Crystal record: Ag2CaNI (P4/mmm)

Ag2CaNI was modelled from Na2CaNI (P4/mmm; itself a randomly generated crystal) by replacing Na by Ag.

PBE: plane-wave DFT (our DFT code), gave the structure
HSE06: hybrid DFT (our DFT code), at the PBE geometry
PET-MAD-S 1.6: machine-learned potential, relaxed for itself
LAK: meta-GGA DFT (VASP), relaxed for itself

Computing times, on virtual CPUs of a shared Intel Xeon (Granite Rapids) server
Method | k-points | One run
PBE (our DFT code) | 7×7×8 | 12 s on 1 CPU
LAK (VASP) | 7×7×8 | not given
HSE06 (our DFT code) | 4×4×4 | 1.8 min on 1 CPU
PET-MAD-S 1.6 | n/a | under 1 s on 1 CPU
One run is the wall time to compute the 5-atom cell from scratch, at fixed geometry with those k-points, plus any analysis of its bands, orbitals and charges, which differs between methods.

Spin-orbit coupling is left out of the properties listed below, though the crystal holds I. The formation energy's elemental references include the I2 molecule.

data_Ag2CaNI
_symmetry_space_group_name_H-M 'P4/mmm'
_symmetry_Int_Tables_number 123
_cell_length_a 4.533
_cell_length_b 4.533
_cell_length_c 5.056
_cell_angle_alpha 90
_cell_angle_beta 90
_cell_angle_gamma 90
loop_
_atom_site_label
_atom_site_fract_x
_atom_site_fract_y
_atom_site_fract_z
N1 0.5 0.5 0
Ag1 0 0.5 0
Ca1 0.5 0.5 0.5
I1 0 0 0.5

Property | PBE | HSE06 | PET-MAD-S 1.6 | LAK
Band gap (eV) | 0.00 | 1.06 | n/a | 0.40
Formation energy (eV/atom) | −0.214 | n/a | −0.327 | −0.343
Volume per atom (Å³) | 20.78 | n/a | 20.42 | 21.79
Bulk modulus (GPa) | 60 | n/a | 62 | n/a
Shear modulus (GPa) | 22 | n/a | 25 | n/a
Highest TO phonon at Γ (cm⁻¹) | 376 | n/a | 407 | n/a

It has no band gap in PBE.

At 0 K, PBE finds no imaginary vibration at the zone centre.